Relaxed structures: P-3m1 SrMg2As2(10-11) on F-43m InP(110)

4 cells of SrMg2As2(10-11) on 6 of InP(110), with [11-2-3] along [1-10]; the film is strained by +3.8% and −3.3% in the plane and +0.0% along its normal. The learned potential PET-MAD placed the film on the substrate, for up to three pairs of terminations. DFT then relaxed up to 6 Å on each side of the interface, with the rest of the substrate held and the rest of the film rigid, and the same atoms of each slab alone.

The interface (48 As, 66 In, 48 Mg, 66 P and 24 Sr atoms), relaxed in r2SCAN+rVV10:
252
Lattice="-8.3241 0 0 -4.162 -17.658 0 0 0 56" pbc="T T F"
P -10.407 -13.423 7.16
P -6.245 -13.423 7.16
P -6.245 -7.537 7.16
P -2.083 -7.537 7.16
P -6.245 -1.651 7.16
P -2.083 -1.651 7.16
In -8.327 -12.19 7.821
In -4.165 -12.19 7.821
In -8.327 -6.304 7.821
In -4.165 -6.304 7.821
In -8.327 -0.418 7.821
In -4.165 -0.418 7.821
In -10.403 -14.728 9.38
In -6.24 -14.728 9.38
In -10.403 -8.842 9.38
In -6.24 -8.842 9.38
In -6.24 -2.956 9.38
In -2.079 -2.956 9.38
P -8.322 -16.192 9.48
P -4.16 -16.192 9.48
P -8.322 -10.306 9.48
P -4.16 -10.306 9.48
P -8.322 -4.42 9.48
P -4.16 -4.42 9.48
P -10.404 -13.275 11.514
P -6.242 -13.275 11.514
P -6.242 -7.389 11.514
P -2.08 -7.389 11.514
P -6.242 -1.503 11.514
P -2.08 -1.503 11.514
In -8.322 -11.793 11.574
In -4.16 -11.793 11.574
In -8.322 -5.907 11.574
In -4.16 -5.907 11.574
In -8.322 -0.021 11.574
In -4.16 -0.021 11.574
P -8.324 -16.186 13.62
P -4.162 -16.186 13.62
In -10.405 -14.715 13.62
In -6.243 -14.715 13.62
P -8.324 -10.3 13.62
P -4.162 -10.3 13.62
In -6.243 -8.829 13.62
In -2.081 -8.829 13.62
P -8.324 -4.415 13.62
P -4.162 -4.415 13.62
In -6.243 -2.943 13.62
In -2.081 -2.943 13.62
P -10.405 -13.243 15.701
P -6.243 -13.243 15.701
In -8.324 -11.772 15.701
In -4.162 -11.772 15.701
P -6.243 -7.357 15.701
P -2.081 -7.357 15.701
In -8.324 -5.886 15.701
In -4.162 -5.886 15.701
P -6.243 -1.472 15.701
P -2.081 -1.472 15.701
In -4.162 0 15.701
In 0 0 15.701
P -8.324 -16.186 17.782
P -4.162 -16.186 17.782
In -10.405 -14.715 17.782
In -6.243 -14.715 17.782
P -8.324 -10.3 17.782
P -4.162 -10.3 17.782
In -6.243 -8.829 17.782
In -2.081 -8.829 17.782
P -8.324 -4.415 17.782
P -4.162 -4.415 17.782
In -6.243 -2.943 17.782
In -2.081 -2.943 17.782
P -10.405 -13.243 19.863
P -6.243 -13.243 19.863
In -8.324 -11.772 19.863
In -4.162 -11.772 19.863
P -6.243 -7.357 19.863
P -2.081 -7.357 19.863
In -8.324 -5.886 19.863
In -4.162 -5.886 19.863
P -6.243 -1.472 19.863
P -2.081 -1.472 19.863
In -4.162 0 19.863
In 0 0 19.863
P -8.324 -16.186 21.944
P -4.162 -16.186 21.944
In -10.405 -14.715 21.944
In -6.243 -14.715 21.944
P -8.324 -10.3 21.944
P -4.162 -10.3 21.944
In -6.243 -8.829 21.944
In -2.081 -8.829 21.944
P -8.324 -4.415 21.944
P -4.162 -4.415 21.944
In -6.243 -2.943 21.944
In -2.081 -2.943 21.944
P -6.234 -1.394 23.933
In -4.163 -17.647 24.034
P -10.413 -13.226 24.024
P -6.254 -13.249 24.037
In -8.336 -11.762 24.007
P -2.102 -7.386 24.047
In -8.321 -5.946 23.969
P -2.093 -1.436 23.965
In -8.308 -17.624 24.055
In -4.181 -11.739 24.088
P -6.229 -7.41 24.066
In -4.182 -5.882 24.053
P -8.379 -4.253 25.867
In -6.185 -14.864 26.028
In -10.212 -14.772 26.039
In -2.211 -2.946 25.994
In -6.304 -2.797 26.008
P -4.026 -16.174 26.113
P -8.365 -10.257 26.121
P -4.32 -4.349 26.099
In -6.281 -8.786 26.244
In -2.183 -8.768 26.212
P -8.249 -16.346 26.261
P -4.18 -10.327 26.297
In -8.055 -12.203 27.657
In -8.574 -5.889 27.692
P -2.013 -1.537 28.029
P -5.969 -13.457 28.125
In -3.791 -12.211 28.054
P -2.38 -7.093 28.122
In -8.293 -0.056 28.148
In -4.639 -5.806 28.185
P -6.355 -1.678 28.237
P -10.021 -13.576 28.293
P -6.613 -7.352 28.32
In -4.206 -0.406 28.366
Mg -5.337 -14.52 30.341
Mg -2.625 -6.138 30.512
Mg -1.802 -1.579 30.479
Mg -4.018 -10.212 30.7
As -4.369 -17.063 30.856
Sr -9.999 -15.441 31.044
As -1.024 -4.121 31.007
As -3.466 -12.727 31.063
Sr -6.711 -2.512 31.112
Sr -7.755 -7.019 31.195
As -5.043 -5.294 31.154
Sr -8.949 -11.277 31.344
As -2.153 -8.578 31.285
As -4.153 -0.697 31.34
As -6.302 -9.684 31.632
As -7.432 -14.004 31.724
Mg -3.389 -3.481 32.161
Mg -6.683 -16.481 32.262
Mg -4.485 -7.803 32.347
Mg -5.689 -12.156 32.428
Mg -12.19 -17.374 33.587
Mg -9.028 -4.186 33.635
Mg -11.201 -12.941 33.716
Mg -10.085 -8.586 33.811
As -10.49 -15.496 34.345
As -7.323 -2.255 34.345
As -8.34 -6.679 34.426
As -9.418 -11.123 34.458
Sr -4.671 -0.654 34.586
Sr -7.818 -13.927 34.726
Sr -6.745 -9.498 34.706
Sr -5.698 -5.079 34.651
As -3.03 -3.488 34.829
As -6.132 -16.768 34.872
As -5.122 -12.326 34.998
As -4.091 -7.869 34.964
Mg -4.415 -14.854 35.649
Mg -3.375 -10.439 35.649
Mg -2.334 -6.025 35.649
Mg -1.293 -1.61 35.649
Mg -10.035 -15.655 37.05
Mg -8.994 -11.24 37.05
Mg -7.954 -6.825 37.05
Mg -6.913 -2.411 37.05
As -8.295 -13.774 37.798
As -7.254 -9.36 37.798
As -6.213 -4.945 37.798
As -5.173 -0.531 37.798
Sr -6.663 -16.586 38.04
Sr -5.623 -12.171 38.04
Sr -4.582 -7.757 38.04
Sr -3.542 -3.342 38.04
As -3.991 -14.987 38.287
As -2.951 -10.573 38.287
As -1.91 -6.158 38.287
As -0.87 -1.744 38.287
Mg -11.619 -17.525 39.038
Mg -10.578 -13.111 39.038
Mg -9.538 -8.696 39.038
Mg -8.497 -4.282 39.038
Mg -7.874 -13.911 40.439
Mg -6.833 -9.497 40.439
Mg -5.793 -5.082 40.439
Mg -4.752 -0.668 40.439
As -7.174 -16.446 41.187
As -6.134 -12.031 41.187
As -5.093 -7.617 41.187
As -4.053 -3.202 41.187
Sr -4.503 -14.843 41.429
Sr -3.462 -10.428 41.429
Sr -2.421 -6.014 41.429
Sr -1.381 -1.599 41.429
As -10.155 -13.244 41.677
As -9.114 -8.83 41.677
As -8.074 -4.415 41.677
As -7.033 -0.001 41.677
Mg -9.458 -15.782 42.427
Mg -8.417 -11.367 42.427
Mg -7.377 -6.953 42.427
Mg -6.336 -2.538 42.427
Mg -6.753 -16.583 43.829
Mg -5.713 -12.168 43.829
Mg -4.672 -7.754 43.829
Mg -3.632 -3.339 43.829
As -5.01 -14.696 44.529
As -3.969 -10.281 44.529
As -2.929 -5.867 44.529
As -1.888 -1.452 44.529
Sr -11.704 -17.513 44.801
Sr -10.664 -13.099 44.801
Sr -9.623 -8.684 44.801
Sr -8.582 -4.27 44.801
As -9.026 -15.932 45.093
As -7.985 -11.518 45.093
As -6.945 -7.104 45.093
As -5.904 -2.689 45.093
Mg -7.271 -14.061 45.827
Mg -6.23 -9.647 45.827
Mg -5.19 -5.232 45.827
Mg -4.149 -0.818 45.827
Mg -4.514 -14.853 47.135
Mg -3.473 -10.438 47.135
Mg -2.433 -6.024 47.135
Mg -1.392 -1.609 47.135
As -12.179 -17.379 47.942
As -11.138 -12.965 47.942
As -10.098 -8.55 47.942
As -9.057 -4.136 47.942
Sr -9.573 -15.772 48.209
Sr -8.532 -11.358 48.209
Sr -7.492 -6.943 48.209
Sr -6.451 -2.529 48.209
As -6.862 -14.217 48.484
As -5.821 -9.803 48.484
As -4.781 -5.388 48.484
As -3.74 -0.974 48.484
Mg -6.163 -16.743 48.859
Mg -5.122 -12.329 48.859
Mg -4.082 -7.914 48.859
Mg -3.041 -3.5 48.859

The strained slab of P-3m1 SrMg2As2(10-11) alone (48 As, 48 Mg and 24 Sr atoms), relaxed in r2SCAN+rVV10:
120
Lattice="-8.3241 0 0 -4.162 -17.658 0 0 0 32" pbc="T T F"
Mg -5.011 -14.687 6.879
Mg -3.969 -10.274 6.88
Mg -2.928 -5.858 6.881
Mg -1.889 -1.442 6.88
As -4.308 -17.213 7.254
As -3.266 -12.8 7.255
As -2.228 -8.385 7.253
As -1.186 -3.97 7.255
Sr -9.925 -15.659 7.524
Sr -8.882 -11.248 7.525
Sr -7.841 -6.835 7.525
Sr -6.802 -2.419 7.525
As -7.316 -14.052 7.798
As -6.274 -9.639 7.797
As -5.234 -5.224 7.798
As -4.195 -0.808 7.797
Mg -6.659 -16.576 8.605
Mg -5.617 -12.164 8.605
Mg -4.576 -7.748 8.605
Mg -3.537 -3.333 8.605
Mg -12.223 -17.371 9.909
Mg -11.182 -12.956 9.911
Mg -10.143 -8.541 9.909
Mg -9.103 -4.128 9.909
As -10.468 -15.498 10.645
As -9.427 -11.084 10.645
As -8.387 -6.671 10.644
As -7.347 -2.256 10.645
Sr -7.79 -13.916 10.937
Sr -6.75 -9.501 10.936
Sr -5.71 -5.087 10.936
Sr -4.669 -0.673 10.936
As -6.158 -16.735 11.208
As -5.117 -12.321 11.208
As -4.077 -7.906 11.208
As -3.036 -3.492 11.208
Mg -4.417 -14.849 11.911
Mg -3.376 -10.435 11.911
Mg -2.336 -6.02 11.911
Mg -1.295 -1.605 11.911
Mg -10.037 -15.65 13.313
Mg -8.996 -11.235 13.313
Mg -7.956 -6.821 13.313
Mg -6.915 -2.406 13.313
As -8.296 -13.769 14.06
As -7.256 -9.355 14.06
As -6.215 -4.94 14.06
As -5.175 -0.526 14.06
Sr -6.665 -16.581 14.303
Sr -5.625 -12.167 14.303
Sr -4.584 -7.752 14.303
Sr -3.544 -3.337 14.303
As -3.993 -14.983 14.55
As -2.953 -10.568 14.55
As -1.912 -6.154 14.55
As -0.872 -1.739 14.55
Mg -11.62 -17.52 15.301
Mg -10.58 -13.106 15.301
Mg -9.54 -8.691 15.301
Mg -8.499 -4.277 15.301
Mg -7.876 -13.906 16.702
Mg -6.835 -9.492 16.702
Mg -5.795 -5.077 16.702
Mg -4.754 -0.663 16.702
As -7.176 -16.441 17.45
As -6.136 -12.026 17.45
As -5.095 -7.612 17.45
As -4.054 -3.197 17.45
Sr -4.504 -14.838 17.692
Sr -3.464 -10.423 17.692
Sr -2.423 -6.009 17.692
Sr -1.383 -1.594 17.692
As -11.197 -17.654 17.939
As -10.156 -13.239 17.939
As -9.116 -8.825 17.939
As -8.075 -4.41 17.939
Mg -9.46 -15.777 18.69
Mg -8.419 -11.363 18.69
Mg -7.379 -6.948 18.69
Mg -6.338 -2.534 18.69
Mg -6.755 -16.578 20.091
Mg -5.715 -12.163 20.091
Mg -4.674 -7.749 20.091
Mg -3.634 -3.334 20.091
As -5.012 -14.691 20.792
As -3.971 -10.276 20.792
As -2.931 -5.862 20.792
As -1.89 -1.447 20.792
Sr -11.706 -17.508 21.064
Sr -10.665 -13.094 21.064
Sr -9.625 -8.679 21.064
Sr -8.584 -4.265 21.064
As -9.028 -15.928 21.355
As -7.987 -11.513 21.355
As -6.947 -7.099 21.355
As -5.906 -2.684 21.355
Mg -7.273 -14.056 22.089
Mg -6.232 -9.642 22.089
Mg -5.192 -5.227 22.089
Mg -4.151 -0.813 22.089
Mg -4.516 -14.848 23.398
Mg -3.475 -10.433 23.398
Mg -2.434 -6.019 23.398
Mg -1.394 -1.604 23.398
As -12.181 -17.375 24.204
As -11.14 -12.96 24.204
As -10.1 -8.545 24.204
As -9.059 -4.131 24.204
Sr -9.574 -15.768 24.471
Sr -8.534 -11.353 24.471
Sr -7.493 -6.938 24.471
Sr -6.453 -2.524 24.471
As -6.864 -14.212 24.747
As -5.823 -9.798 24.747
As -4.783 -5.383 24.747
As -3.742 -0.969 24.747
Mg -6.165 -16.739 25.121
Mg -5.124 -12.324 25.121
Mg -4.084 -7.91 25.121
Mg -3.043 -3.495 25.121
